Relaxed structures from a DFT study of the asymmetric 61.9° grain boundary (1 -5 5)/(-7 -1 1) (Σ17) in CsCl-type RuAl

They can include metastable forms and reference structures, such as a clean host or a free molecule. Learned potentials proposed many of the starting structures, and made any amorphous part.

A form of the boundary (144 Al and 144 Ru atoms), relaxed in r2SCAN:
288
Lattice="8.4373 0 0.0016 2.1093 15.0636 0.0135 4.219 2.9234 30.8946" pbc="T T T"
Ru 6.328 0.007 0.005
Al 4.217 1.451 0.069
Al 8.44 1.45 0.069
Ru 2.11 2.927 0.239
Ru 6.328 2.93 0.253
Al 4.22 4.443 0.459
Al 8.437 4.439 0.462
Ru 2.109 5.931 0.754
Ru 6.329 5.922 0.766
Al 4.221 7.42 1.017
Al 8.436 7.419 1.027
Ru 2.112 8.862 1.387
Ru 6.326 8.859 1.395
Al 4.219 10.319 1.606
Al 8.438 10.317 1.612
Ru 2.111 11.778 1.837
Ru 6.327 11.775 1.838
Al 4.22 13.303 2.033
Al 8.438 13.299 2.028
Ru 6.328 14.779 2.152
Ru 10.549 14.779 2.153
Al 2.111 1.166 2.254
Al 6.328 1.169 2.284
Ru 4.228 2.615 2.283
Ru 8.429 2.613 2.285
Al 2.11 4.104 2.423
Al 6.329 4.112 2.479
Ru 4.211 5.659 2.753
Ru 8.446 5.657 2.756
Al 2.11 7.104 3.19
Al 6.328 7.092 3.208
Ru 4.219 8.558 3.517
Ru 8.439 8.556 3.517
Al 2.11 10.004 3.839
Al 6.329 10.003 3.848
Ru 4.219 11.498 3.978
Ru 8.439 11.496 3.984
Al 6.33 12.971 4.029
Al 10.546 12.972 4.031
Al 4.237 3.862 4.319
Al 8.42 3.861 4.32
Ru 4.22 14.573 4.341
Ru 8.437 14.553 4.306
Al 4.218 1.052 4.355
Al 8.438 1.051 4.359
Ru 2.11 2.533 4.415
Ru 6.328 2.498 4.514
Ru 2.11 5.13 4.83
Ru 6.329 5.136 4.851
Al 4.239 6.6 5.084
Al 8.42 6.599 5.086
Al 4.22 9.724 5.812
Al 8.438 9.721 5.812
Ru 2.11 7.993 5.867
Ru 6.329 8.031 5.86
Al 4.218 12.815 6.089
Al 8.438 12.846 6.09
Ru 6.309 14.318 6.24
Ru 10.566 14.315 6.243
Al 6.329 0.93 6.373
Al 2.11 1.125 6.371
Ru 10.542 11.339 6.407
Ru 6.333 11.354 6.42
Ru 4.15 3.381 6.635
Ru 8.51 3.382 6.637
Ru 2.111 5.284 7.157
Al 6.329 5.365 7.207
Al 4.221 7.42 7.598
Al 8.438 7.422 7.599
Ru 4.209 1.034 7.794
Ru 8.449 1.036 7.794
Al 6.33 9.367 7.997
Al 10.55 9.371 7.995
Ru 6.329 2.958 8.078
Ru 2.112 2.97 8.217
Al 4.222 11.369 8.34
Al 8.439 11.375 8.338
Ru 4.169 5.002 8.589
Ru 8.49 5.003 8.589
Al 6.327 13.459 8.667
Al 10.552 13.463 8.67
Ru 6.331 7.049 8.966
Ru 2.111 7.051 8.966
Al 4.22 15.59 9.225
Al 8.44 15.656 9.22
Ru 4.212 9.102 9.442
Ru 8.448 9.104 9.442
Al 4.246 2.713 9.737
Al 8.413 2.713 9.736
Ru 6.331 11.186 9.691
Ru 10.549 11.19 9.692
Al 2.111 4.732 10.126
Al 6.329 4.718 10.091
Ru 8.439 13.258 10.146
Ru 4.222 13.24 10.156
Al 4.222 6.789 10.503
Al 8.439 6.79 10.504
Ru 6.333 15.318 10.551
Ru 10.546 15.32 10.552
Al 6.33 8.852 10.867
Al 10.549 8.867 10.894
Ru 2.111 2.355 11.062
Ru 6.33 2.362 11.076
Al 4.221 10.921 11.247
Al 8.44 10.933 11.242
Ru 4.226 4.446 11.532
Ru 8.434 4.447 11.531
Al 6.334 12.97 11.624
Al 10.546 12.973 11.625
Ru 6.33 6.507 11.936
Ru 10.549 6.51 11.938
Al 4.222 15.05 12.063
Al 8.439 15.054 12.062
Ru 4.226 8.571 12.346
Ru 8.435 8.575 12.345
Al 4.219 2.038 12.519
Al 8.442 2.04 12.521
Ru 6.332 10.636 12.714
Ru 10.549 10.642 12.721
Al 6.331 4.138 12.971
Al 10.548 4.131 12.973
Ru 4.221 12.699 13.115
Ru 8.441 12.702 13.118
Al 4.222 6.21 13.397
Al 8.439 6.212 13.395
Ru 6.329 14.754 13.535
Ru 10.551 14.755 13.534
Al 6.331 8.271 13.792
Al 10.55 8.274 13.789
Ru 2.113 1.761 13.981
Ru 6.33 1.765 13.975
Al 4.223 10.344 14.184
Al 8.439 10.345 14.183
Ru 4.222 3.829 14.419
Ru 8.439 3.831 14.421
Al 6.33 12.404 14.584
Al 10.551 12.409 14.588
Ru 10.548 5.902 14.849
Ru 6.331 5.897 14.853
Al 4.222 14.468 15.008
Al 8.441 14.476 15.006
Ru 8.441 7.975 15.25
Ru 4.222 7.974 15.251
Al 4.227 1.474 15.433
Al 8.435 1.476 15.445
Ru 6.331 10.039 15.641
Ru 10.55 10.04 15.64
Al 6.33 3.538 15.885
Al 10.55 3.546 15.884
Ru 4.223 12.112 16.043
Ru 8.44 12.117 16.038
Al 4.22 5.605 16.303
Al 8.442 5.61 16.307
Ru 6.332 14.182 16.47
Ru 10.55 14.185 16.472
Al 6.333 7.669 16.708
Al 10.548 7.67 16.708
Ru 8.441 16.249 16.916
Ru 12.659 16.253 16.911
Al 4.222 9.74 17.102
Al 8.441 9.743 17.099
Ru 4.22 3.259 17.357
Ru 8.442 3.26 17.356
Al 6.333 11.802 17.496
Al 10.549 11.804 17.494
Ru 6.331 5.312 17.774
Ru 10.55 5.315 17.776
Al 4.223 13.883 17.918
Al 8.441 13.876 17.92
Ru 4.223 7.371 18.17
Ru 8.44 7.378 18.177
Al 6.329 15.974 18.37
Al 10.553 15.976 18.372
Ru 6.336 9.439 18.546
Ru 10.546 9.443 18.545
Al 6.332 2.96 18.829
Al 10.55 2.964 18.829
Ru 4.222 11.504 18.953
Ru 8.441 11.507 18.955
Al 4.225 5.041 19.267
Al 8.437 5.043 19.267
Ru 6.337 13.567 19.36
Ru 10.546 13.567 19.36
Al 6.331 7.081 19.65
Al 10.551 7.093 19.644
Ru 8.442 15.652 19.815
Ru 12.661 15.659 19.829
Al 4.223 9.147 19.998
Al 8.441 9.161 20.025
Ru 4.225 2.694 20.339
Ru 8.439 2.696 20.34
Al 6.333 11.224 20.387
Al 10.55 11.225 20.388
Ru 6.332 4.756 20.745
Ru 10.55 4.774 20.735
Al 8.442 13.296 20.801
Al 12.66 13.282 20.765
Ru 4.223 6.823 21.199
Ru 8.441 6.828 21.2
Al 6.359 15.3 21.155
Al 10.525 15.301 21.154
Ru 6.323 8.909 21.449
Ru 10.559 8.912 21.45
Al 6.332 2.357 21.671
Al 10.551 2.424 21.666
Ru 8.441 10.964 21.925
Ru 12.661 10.963 21.925
Al 4.219 4.551 22.222
Al 8.445 4.555 22.224
Ru 6.282 13.011 22.302
Ru 10.602 13.012 22.302
Al 6.332 6.638 22.553
Al 10.55 6.645 22.551
Ru 12.66 15.043 22.674
Ru 8.443 15.056 22.813
Al 4.222 8.643 22.896
Al 8.442 8.647 22.894
Ru 6.322 16.978 23.097
Ru 10.562 16.98 23.097
Al 6.333 10.592 23.293
Al 10.551 10.594 23.293
Al 8.443 12.649 23.684
Ru 12.66 12.73 23.734
Ru 6.262 14.632 24.255
Ru 10.621 14.633 24.256
Ru 4.229 6.675 24.485
Ru 8.438 6.66 24.471
Al 12.662 16.888 24.521
Al 8.443 17.084 24.518
Ru 4.205 3.698 24.648
Ru 8.462 3.695 24.651
Al 6.333 5.168 24.801
Al 10.553 5.199 24.802
Ru 8.443 9.983 25.031
Ru 12.661 10.021 25.024
Al 6.333 8.293 25.079
Al 10.552 8.29 25.079
Al 6.352 11.415 25.805
Al 10.533 11.414 25.807
Ru 8.442 12.878 26.04
Ru 12.661 12.883 26.061
Ru 8.443 15.516 26.377
Ru 12.661 15.481 26.476
Al 6.333 16.963 26.533
Al 10.554 16.962 26.537
Ru 10.552 3.441 26.551
Ru 6.335 3.461 26.585
Al 6.351 14.153 26.571
Al 10.535 14.151 26.573
Al 4.225 5.042 26.861
Al 8.442 5.043 26.862
Ru 6.333 6.517 26.907
Ru 10.552 6.516 26.913
Al 8.442 8.011 27.043
Al 12.662 8.009 27.052
Ru 6.333 9.458 27.374
Ru 10.553 9.456 27.374
Al 8.443 10.922 27.683
Al 12.661 10.91 27.701
Ru 6.325 12.357 28.135
Ru 10.56 12.355 28.138
Al 8.443 13.901 28.412
Al 12.661 13.91 28.468
Ru 6.342 15.401 28.606
Ru 10.543 15.399 28.608
Al 8.443 16.845 28.608
Al 12.661 16.848 28.638
Ru 4.223 3.234 28.738
Ru 8.444 3.235 28.739
Al 6.334 4.714 28.863
Al 10.552 4.711 28.858
Ru 8.445 6.239 29.053
Ru 12.66 6.236 29.055
Al 6.334 7.697 29.279
Al 10.553 7.695 29.286
Ru 8.445 9.155 29.496
Ru 12.66 9.152 29.504
Al 6.335 10.594 29.865
Al 10.55 10.594 29.874
Ru 8.442 12.092 30.126
Ru 12.662 12.083 30.137
Al 6.335 13.575 30.429
Al 10.552 13.571 30.432
Ru 8.444 15.084 30.638
Ru 12.662 15.086 30.653
Al 6.332 16.563 30.822
Al 10.555 16.563 30.822
Ru 6.334 2.944 30.873

A form of the boundary (150 Al and 150 Ru atoms), relaxed in r2SCAN:
300
Lattice="8.4373 0 -0.0023 2.1093 15.0636 -0.009 0.0397 -3.0773 32.0053" pbc="T T T"
Al 1.055 7.532 0
Al 5.273 7.532 0
Ru 3.165 9.001 0.25
Ru 7.381 9.005 0.238
Al 5.272 10.463 0.489
Al 9.492 10.455 0.469
Ru 3.16 11.958 0.715
Ru 7.384 11.956 0.712
Al 5.274 13.448 0.919
Al 9.491 13.456 0.91
Ru 3.17 14.918 1.077
Ru 7.378 14.916 1.076
Al 3.165 1.296 1.176
Al 7.381 1.289 1.171
Ru 1.052 2.787 1.364
Ru 5.275 2.79 1.359
Al 3.164 4.28 1.577
Al 7.383 4.301 1.561
Ru 1.059 5.802 1.836
Ru 5.271 5.798 1.833
Al 3.163 7.291 2.092
Al 7.384 7.286 2.076
Ru 5.275 8.697 2.395
Ru 9.49 8.705 2.396
Al 3.169 10.139 2.576
Al 7.375 10.143 2.563
Ru 5.265 11.635 2.802
Ru 9.496 11.62 2.768
Al 3.16 13.166 3.025
Al 7.383 13.159 3.018
Ru 5.275 14.625 3.204
Ru 9.49 14.626 3.194
Al 1.051 1.012 3.36
Al 5.278 1.021 3.352
Ru 3.165 2.468 3.395
Ru 7.385 2.504 3.364
Al 1.061 4.019 3.56
Al 5.271 4.013 3.558
Ru 3.168 5.525 3.844
Ru 7.383 5.527 3.838
Al 1.059 6.943 4.286
Al 5.273 6.944 4.291
Ru 3.159 8.392 4.549
Ru 7.39 8.382 4.525
Al 5.271 9.819 4.802
Al 9.494 9.832 4.823
Ru 7.389 11.3 4.842
Ru 3.151 11.314 4.857
Al 5.268 12.813 5.029
Al 9.485 12.773 4.964
Al 7.388 0.96 5.353
Al 3.163 3.738 5.445
Al 7.387 3.749 5.442
Al 3.163 0.868 5.456
Ru 1.055 2.396 5.506
Ru 5.276 2.393 5.514
Ru 3.084 14.394 5.471
Ru 7.453 14.415 5.451
Ru 1.059 5.009 5.968
Ru 5.273 4.994 5.964
Al 3.171 6.468 6.207
Al 7.38 6.472 6.206
Al 3.149 9.596 6.828
Al 7.397 9.561 6.771
Al 7.286 12.421 6.909
Ru 5.276 7.922 6.954
Ru 9.498 7.953 6.951
Al 3.255 12.378 6.983
Ru 5.289 11.03 7.126
Ru 9.46 11.194 7.212
Ru 5.274 14.098 7.272
Al 9.516 14.089 7.262
Al 1.089 1.169 7.505
Al 5.274 1.152 7.514
Ru 3.165 3.288 7.787
Ru 7.395 3.273 7.788
Al 1.07 5.487 8.303
Al 5.287 5.489 8.295
Ru 7.457 14.026 8.648
Al 3.178 7.474 8.747
Ru 3.139 14.067 8.675
Al 7.395 7.484 8.754
Ru 3.182 0.955 8.968
Ru 7.407 0.976 8.967
Al 5.249 9.476 9.059
Al 9.534 9.49 9.056
Ru 1.075 3.047 9.278
Ru 5.277 3.045 9.266
Ru 3.196 11.505 9.383
Al 7.413 11.544 9.5
Ru 3.179 5.042 9.698
Ru 7.397 5.034 9.695
Al 5.283 13.559 9.988
Ru 5.282 7.177 10.094
Ru 9.512 7.186 10.093
Al 9.519 13.596 10.073
Al 1.06 0.728 10.484
Al 5.301 0.717 10.475
Ru 3.175 9.242 10.573
Ru 7.394 9.262 10.568
Al 3.182 2.739 10.849
Al 7.393 2.728 10.842
Ru 5.266 11.238 10.926
Ru 9.535 11.244 10.919
Al 1.068 4.822 11.194
Al 5.287 4.815 11.195
Ru 3.192 13.299 11.374
Ru 7.386 13.313 11.384
Al 3.179 6.856 11.619
Al 7.398 6.875 11.595
Ru 3.171 0.356 11.831
Ru 7.405 0.359 11.871
Al 5.289 8.908 12.032
Al 9.503 8.915 12.032
Ru 1.07 2.474 12.258
Ru 5.289 2.464 12.259
Al 3.176 10.997 12.467
Al 7.404 11.003 12.484
Ru 3.177 4.516 12.668
Ru 7.397 4.524 12.66
Al 9.502 13.049 12.868
Al 5.293 13.055 12.873
Ru 5.293 6.572 13.072
Ru 9.503 6.574 13.071
Al 1.078 0.081 13.305
Al 5.28 0.063 13.285
Ru 3.178 8.634 13.488
Ru 7.398 8.632 13.49
Al 3.178 2.141 13.724
Al 7.399 2.152 13.725
Ru 5.287 10.7 13.896
Ru 9.511 10.699 13.9
Al 1.068 4.226 14.134
Al 5.289 4.223 14.133
Ru 3.177 12.777 14.32
Ru 7.4 12.78 14.338
Al 3.18 6.282 14.538
Al 7.398 6.28 14.54
Ru 3.182 -0.222 14.754
Ru 7.395 -0.221 14.753
Al 5.29 8.344 14.95
Al 9.505 8.34 14.948
Ru 5.29 1.849 15.172
Ru 1.068 1.853 15.179
Al 3.183 10.413 15.373
Al 7.397 10.412 15.367
Ru 3.179 3.92 15.593
Ru 7.398 3.921 15.591
Al 5.288 12.478 15.782
Al 9.509 12.48 15.789
Ru 5.289 5.984 16.002
Ru 9.507 5.984 15.999
Al 1.069 -0.512 16.214
Al 5.29 -0.509 16.221
Ru 3.179 8.048 16.413
Ru 7.398 8.048 16.411
Al 3.181 1.557 16.636
Al 7.395 1.555 16.63
Ru 5.288 10.119 16.831
Ru 9.509 10.115 16.824
Al 1.072 3.629 17.056
Al 5.287 3.625 17.054
Ru 3.183 12.19 17.251
Ru 7.396 12.19 17.25
Al 3.18 5.688 17.464
Al 7.398 5.687 17.465
Ru 3.178 -0.812 17.666
Ru 7.4 -0.809 17.683
Al 5.289 7.745 17.871
Al 9.509 7.742 17.87
Ru 1.067 1.269 18.103
Ru 5.291 1.268 18.108
Al 3.178 9.817 18.279
Al 7.399 9.828 18.28
Ru 3.18 3.336 18.513
Ru 7.399 3.334 18.515
Al 5.297 11.906 18.719
Al 9.5 11.888 18.699
Ru 1.074 5.395 18.933
Ru 5.284 5.396 18.932
Al 1.075 -1.08 19.135
Al 5.284 -1.086 19.13
Ru 3.181 7.444 19.344
Ru 7.4 7.453 19.336
Al 3.174 0.965 19.52
Al 7.401 0.972 19.537
Ru 5.289 9.504 19.745
Ru 9.508 9.494 19.745
Al 1.074 3.053 19.972
Al 5.289 3.06 19.972
Ru 3.173 11.61 20.133
Ru 7.406 11.613 20.172
Al 3.179 5.093 20.408
Al 7.398 5.112 20.385
Ru 3.191 -1.344 20.62
Ru 7.386 -1.33 20.63
Al 9.509 7.146 20.81
Al 5.29 7.153 20.808
Ru 1.043 0.725 21.084
Ru 5.311 0.73 21.078
Al 3.185 9.241 21.162
Al 7.395 9.23 21.154
Ru 3.183 2.707 21.436
Ru 7.403 2.726 21.43
Al 9.518 11.24 21.52
Al 5.277 11.252 21.529
Al 1.058 -1.628 21.931
Ru 1.065 4.783 21.91
Ru 5.296 4.791 21.909
Al 5.295 -1.591 22.016
Ru 3.181 6.934 22.308
Ru 7.399 6.927 22.306
Al 3.165 0.424 22.503
Ru 7.381 0.464 22.621
Ru 5.3 8.924 22.738
Ru 9.502 8.921 22.726
Al 1.044 2.478 22.948
Al 5.329 2.492 22.944
Ru 3.17 10.992 23.036
Ru 7.396 11.014 23.036
Al 3.182 4.484 23.25
Ru 7.439 -2.099 23.328
Al 7.4 4.494 23.257
Ru 3.121 -2.058 23.355
Al 5.29 6.479 23.708
Al 9.508 6.481 23.701
Ru 3.183 8.696 24.215
Ru 7.413 8.681 24.217
Al 5.303 10.816 24.489
Al 9.488 10.799 24.498
Al 1.061 -2.121 24.741
Ru 5.303 -2.13 24.731
Ru 1.118 0.775 24.792
Ru 5.289 0.939 24.877
Al 7.323 -0.41 25.02
Al 3.292 -0.452 25.095
Ru 1.08 4.015 25.053
Ru 5.302 4.047 25.05
Al 3.18 2.407 25.233
Al 7.428 2.373 25.175
Al 3.197 5.497 25.798
Al 7.407 5.5 25.797
Ru 5.304 6.975 26.04
Ru 9.519 6.96 26.035
Ru 7.493 -2.426 26.533
Ru 5.301 9.576 26.489
Ru 9.523 9.573 26.497
Al 7.415 11.1 26.548
Ru 3.124 -2.446 26.553
Al 3.191 8.219 26.562
Al 7.414 8.231 26.559
Al 3.19 11.009 26.651
Al 1.092 -0.804 27.04
Al 5.309 -0.845 26.974
Ru 7.426 0.654 27.147
Ru 3.188 0.668 27.161
Al 1.084 2.136 27.181
Al 5.307 2.15 27.201
Ru 3.188 3.587 27.479
Ru 7.418 3.577 27.455
Al 5.305 5.025 27.713
Al 9.519 5.026 27.718
Ru 3.195 6.441 28.166
Ru 7.41 6.444 28.16
Al 9.516 7.95 28.443
Al 5.307 7.956 28.446
Ru 3.192 9.465 28.64
Ru 7.412 9.501 28.608
Al 9.526 10.957 28.644
Al 5.3 10.947 28.651
Ru 1.088 -2.658 28.81
Ru 5.303 -2.656 28.8
Al 3.195 -1.19 28.985
Al 7.418 -1.197 28.978
Ru 1.082 0.348 29.235
Ru 5.312 0.333 29.202
Al 3.203 1.825 29.44
Al 7.408 1.829 29.427
Ru 1.087 3.264 29.608
Ru 5.303 3.272 29.609
Al 3.194 4.682 29.928
Al 7.414 4.677 29.912
Ru 5.307 6.17 30.17
Ru 9.519 6.167 30.167
Al 3.195 7.667 30.443
Al 7.414 7.688 30.426
Ru 5.302 9.179 30.645
Ru 9.525 9.182 30.639
Al 3.196 10.68 30.833
Al 7.413 10.672 30.827
Ru 3.2 -2.947 30.928
Ru 7.407 -2.949 30.927
Al 1.086 -1.488 31.093
Al 5.304 -1.479 31.084
Ru 3.193 0.013 31.291
Ru 7.417 0.011 31.289
Al 1.086 1.514 31.535
Al 5.306 1.505 31.514
Ru 3.197 2.964 31.765
Ru 7.412 2.968 31.754

A form of the boundary (150 Al and 150 Ru atoms), relaxed in r2SCAN:
300
Lattice="8.4373 0 -0.0015 2.1093 15.0636 -0.0015 -0.0208 -3.1419 32.0021" pbc="T T T"
Al 1.055 7.532 0
Al 5.273 7.532 0
Ru 3.162 9.007 0.241
Ru 7.384 9.003 0.254
Al 5.273 10.462 0.478
Al 9.492 10.467 0.496
Ru 3.163 11.961 0.715
Ru 7.381 11.957 0.717
Al 9.491 13.445 0.925
Al 5.274 13.452 0.913
Ru 3.158 14.915 1.076
Ru 7.389 14.919 1.078
Al 3.162 1.288 1.168
Al 7.384 1.295 1.177
Ru 1.057 2.788 1.358
Ru 5.269 2.787 1.363
Al 3.163 4.307 1.561
Al 7.382 4.277 1.571
Ru 1.051 5.796 1.826
Ru 5.278 5.796 1.828
Al 3.164 7.28 2.071
Al 7.383 7.288 2.085
Ru 5.268 8.7 2.388
Ru 9.498 8.698 2.398
Al 7.387 10.146 2.575
Al 3.159 10.152 2.57
Ru 5.274 11.623 2.784
Ru 9.492 11.631 2.815
Al 3.166 13.156 3.028
Al 7.38 13.161 3.023
Ru 5.272 14.63 3.189
Ru 9.492 14.625 3.206
Al 1.057 1.019 3.353
Al 5.27 1.02 3.358
Ru 3.164 2.509 3.361
Ru 7.384 2.471 3.394
Al 1.052 4.015 3.557
Al 5.278 4.017 3.561
Ru 3.164 5.535 3.846
Ru 7.385 5.519 3.833
Al 1.052 6.947 4.279
Al 5.279 6.942 4.269
Ru 3.172 8.389 4.527
Ru 7.377 8.39 4.535
Al 5.276 9.816 4.798
Al 9.491 9.816 4.82
Ru 3.185 11.288 4.881
Ru 7.363 11.306 4.87
Al 5.269 12.789 4.967
Al 9.494 12.814 5.026
Al 3.162 0.97 5.342
Al 7.381 3.737 5.446
Al 3.167 3.754 5.444
Al 7.38 0.879 5.457
Ru 1.056 2.393 5.514
Ru 5.271 2.395 5.517
Ru 3.235 14.41 5.457
Ru 7.306 14.412 5.459
Ru 1.05 5.008 5.951
Ru 5.281 5.02 5.954
Al 3.17 6.484 6.23
Al 7.388 6.463 6.186
Al 3.184 9.53 6.821
Al 7.364 9.575 6.793
Ru 9.472 7.921 6.931
Ru 5.32 7.968 6.917
Al 3.047 12.418 6.922
Al 7.499 12.423 6.922
Ru 9.489 11.033 7.217
Al 5.267 14.128 7.25
Ru 9.489 14.108 7.269
Al 1.039 1.161 7.525
Al 5.269 1.164 7.527
Ru 5.274 11.356 7.468
Ru 3.155 3.262 7.78
Ru 7.371 3.299 7.793
Al 1.043 5.464 8.285
Al 5.243 5.484 8.283
Ru 7.312 14.019 8.649
Al 7.366 7.448 8.738
Ru 3.13 7.47 8.656
Ru 3.218 14.02 8.653
Ru 7.372 0.938 8.967
Ru 3.154 0.968 8.988
Al 5.254 9.396 9.062
Al 9.474 9.378 9.072
Ru 1.047 3.038 9.29
Ru 5.257 3.042 9.291
Al 3.158 11.501 9.49
Al 7.362 11.506 9.5
Ru 7.364 5.03 9.71
Ru 3.148 5.089 9.687
Al 9.477 13.573 10.018
Ru 5.277 7.126 10.123
Ru 9.449 7.112 10.131
Al 5.266 13.585 10.089
Al 1.049 0.706 10.479
Al 5.257 0.703 10.479
Ru 3.147 9.133 10.527
Ru 7.368 9.174 10.566
Al 3.151 2.718 10.848
Al 7.369 2.72 10.853
Ru 5.247 11.193 10.873
Ru 9.495 11.191 10.876
Al 1.037 4.775 11.217
Al 5.26 4.782 11.216
Ru 3.143 13.314 11.379
Ru 7.38 13.306 11.385
Al 3.151 6.834 11.634
Al 7.362 6.831 11.655
Ru 7.371 0.347 11.846
Ru 3.152 0.351 11.877
Al 5.26 8.899 12.03
Al 9.476 8.895 12.03
Ru 1.043 2.441 12.271
Ru 5.258 2.441 12.27
Al 3.155 10.987 12.439
Al 7.367 10.981 12.422
Ru 3.15 4.495 12.669
Ru 7.367 4.489 12.679
Al 5.259 13.014 12.846
Al 9.481 13.021 12.851
Ru 5.254 6.556 13.075
Ru 9.482 6.555 13.072
Al 1.036 0.042 13.293
Al 5.268 0.042 13.291
Ru 3.15 8.625 13.479
Ru 7.368 8.624 13.495
Al 3.151 2.127 13.735
Al 7.37 2.119 13.73
Ru 5.263 10.68 13.888
Ru 9.476 10.682 13.886
Al 1.042 4.198 14.14
Al 5.258 4.197 14.141
Ru 3.153 12.754 14.326
Ru 7.368 12.752 14.321
Al 7.37 6.258 14.544
Al 3.149 6.258 14.551
Ru 3.151 -0.254 14.75
Ru 7.37 -0.252 14.752
Al 5.258 8.325 14.95
Al 9.48 8.325 14.947
Ru 1.041 1.82 15.18
Ru 5.261 1.819 15.18
Al 3.15 10.394 15.359
Al 7.37 10.397 15.365
Ru 3.15 3.89 15.596
Ru 7.37 3.887 15.594
Al 5.261 12.454 15.783
Al 9.477 12.453 15.779
Ru 5.26 5.96 16.001
Ru 9.479 5.96 15.999
Al 1.043 -0.533 16.222
Al 5.259 -0.535 16.219
Ru 3.15 8.032 16.408
Ru 7.37 8.03 16.406
Al 3.15 1.523 16.637
Al 7.37 1.526 16.642
Ru 5.259 10.1 16.822
Ru 9.479 10.099 16.822
Al 1.04 3.595 17.055
Al 5.262 3.594 17.052
Ru 3.15 12.171 17.25
Ru 7.369 12.174 17.252
Al 3.15 5.661 17.458
Al 7.371 5.661 17.451
Ru 3.152 -0.833 17.681
Ru 7.367 -0.834 17.676
Al 5.262 7.722 17.861
Al 9.478 7.721 17.862
Ru 1.044 1.238 18.116
Ru 5.257 1.239 18.114
Al 3.15 9.801 18.272
Al 7.369 9.792 18.267
Ru 3.152 3.295 18.507
Ru 7.37 3.295 18.523
Al 5.252 11.878 18.71
Al 9.484 11.878 18.709
Ru 1.038 5.364 18.93
Ru 5.266 5.363 18.927
Al 1.039 -1.101 19.151
Al 5.261 -1.094 19.156
Ru 3.153 7.43 19.323
Ru 7.37 7.424 19.333
Al 3.153 0.938 19.58
Al 7.365 0.933 19.562
Ru 5.262 9.478 19.732
Ru 9.477 9.479 19.731
Al 1.044 3.025 19.972
Al 5.26 3.021 19.972
Ru 7.368 11.569 20.124
Ru 3.149 11.573 20.155
Al 3.158 5.088 20.347
Al 7.369 5.085 20.368
Ru 3.14 -1.387 20.617
Ru 7.377 -1.394 20.622
Al 5.26 7.137 20.785
Al 9.483 7.144 20.785
Ru 1.025 0.728 21.125
Ru 5.273 0.726 21.129
Al 3.151 9.199 21.149
Al 7.369 9.201 21.153
Ru 3.152 2.745 21.436
Ru 7.373 2.786 21.475
Al 5.263 11.217 21.522
Al 9.471 11.213 21.523
Al 5.254 -1.666 21.913
Ru 1.071 4.807 21.871
Ru 5.243 4.793 21.879
Al 1.043 -1.654 21.984
Ru 7.372 6.83 22.315
Ru 3.156 6.889 22.292
Al 3.158 0.413 22.502
Al 7.362 0.418 22.512
Ru 5.263 8.877 22.711
Ru 9.473 8.882 22.712
Al 1.046 2.541 22.93
Al 5.266 2.524 22.94
Ru 3.148 10.981 23.035
Ru 7.366 10.951 23.014
Ru 7.302 -2.101 23.349
Ru 7.39 4.449 23.345
Al 3.154 4.471 23.264
Ru 3.208 -2.1 23.352
Al 5.277 6.435 23.718
Al 9.477 6.455 23.717
Ru 3.149 8.621 24.209
Ru 7.365 8.657 24.222
Ru 5.246 0.563 24.534
Al 5.251 10.756 24.475
Al 9.481 10.758 24.476
Ru 1.031 -2.188 24.733
Al 5.253 -2.209 24.752
Ru 1.031 0.886 24.785
Al 3.021 -0.504 25.079
Al 7.473 -0.499 25.079
Ru 1.048 3.999 25.071
Ru 5.2 3.952 25.085
Al 3.156 2.344 25.209
Al 7.336 2.389 25.181
Al 7.35 5.435 25.772
Al 3.132 5.456 25.816
Ru 5.239 6.9 26.048
Ru 9.47 6.911 26.051
Ru 3.214 -2.493 26.543
Ru 7.285 -2.491 26.545
Ru 5.249 9.524 26.485
Ru 9.464 9.527 26.488
Al 3.14 11.04 26.545
Al 3.139 8.182 26.556
Al 7.353 8.166 26.558
Al 7.358 10.95 26.66
Al 1.026 -0.894 26.976
Al 5.251 -0.869 27.035
Ru 3.157 0.613 27.132
Ru 7.335 0.631 27.121
Al 1.029 2.104 27.181
Al 5.244 2.103 27.204
Ru 3.143 3.529 27.467
Ru 7.348 3.531 27.475
Al 5.241 4.977 27.733
Al 9.468 4.973 27.723
Ru 3.135 6.4 28.168
Ru 7.357 6.384 28.156
Al 5.243 7.902 28.441
Al 9.468 7.904 28.445
Ru 3.136 9.448 28.608
Ru 7.356 9.41 28.641
Al 5.25 10.899 28.644
Al 9.463 10.9 28.649
Ru 1.028 -2.706 28.796
Ru 5.248 -2.71 28.812
Al 3.14 -1.242 28.979
Al 7.354 -1.236 28.974
Ru 1.028 0.288 29.187
Ru 5.246 0.296 29.218
Al 3.133 1.773 29.427
Al 7.361 1.768 29.432
Ru 1.022 3.221 29.604
Ru 5.252 3.219 29.614
Al 3.137 4.631 29.916
Al 7.356 4.639 29.931
Ru 5.242 6.123 30.174
Ru 9.469 6.123 30.176
Al 3.138 7.643 30.431
Al 7.357 7.612 30.44
Ru 5.251 9.132 30.639
Ru 9.463 9.131 30.644
Al 3.137 10.624 30.825
Al 7.358 10.631 30.833
Ru 3.131 -2.999 30.924
Ru 7.362 -2.996 30.925
Al 1.029 -1.525 31.077
Al 5.246 -1.532 31.089
Ru 3.139 -0.038 31.285
Ru 7.357 -0.041 31.287
Al 1.028 1.453 31.505
Al 5.247 1.457 31.523
Ru 3.136 2.916 31.748
Ru 7.358 2.912 31.76
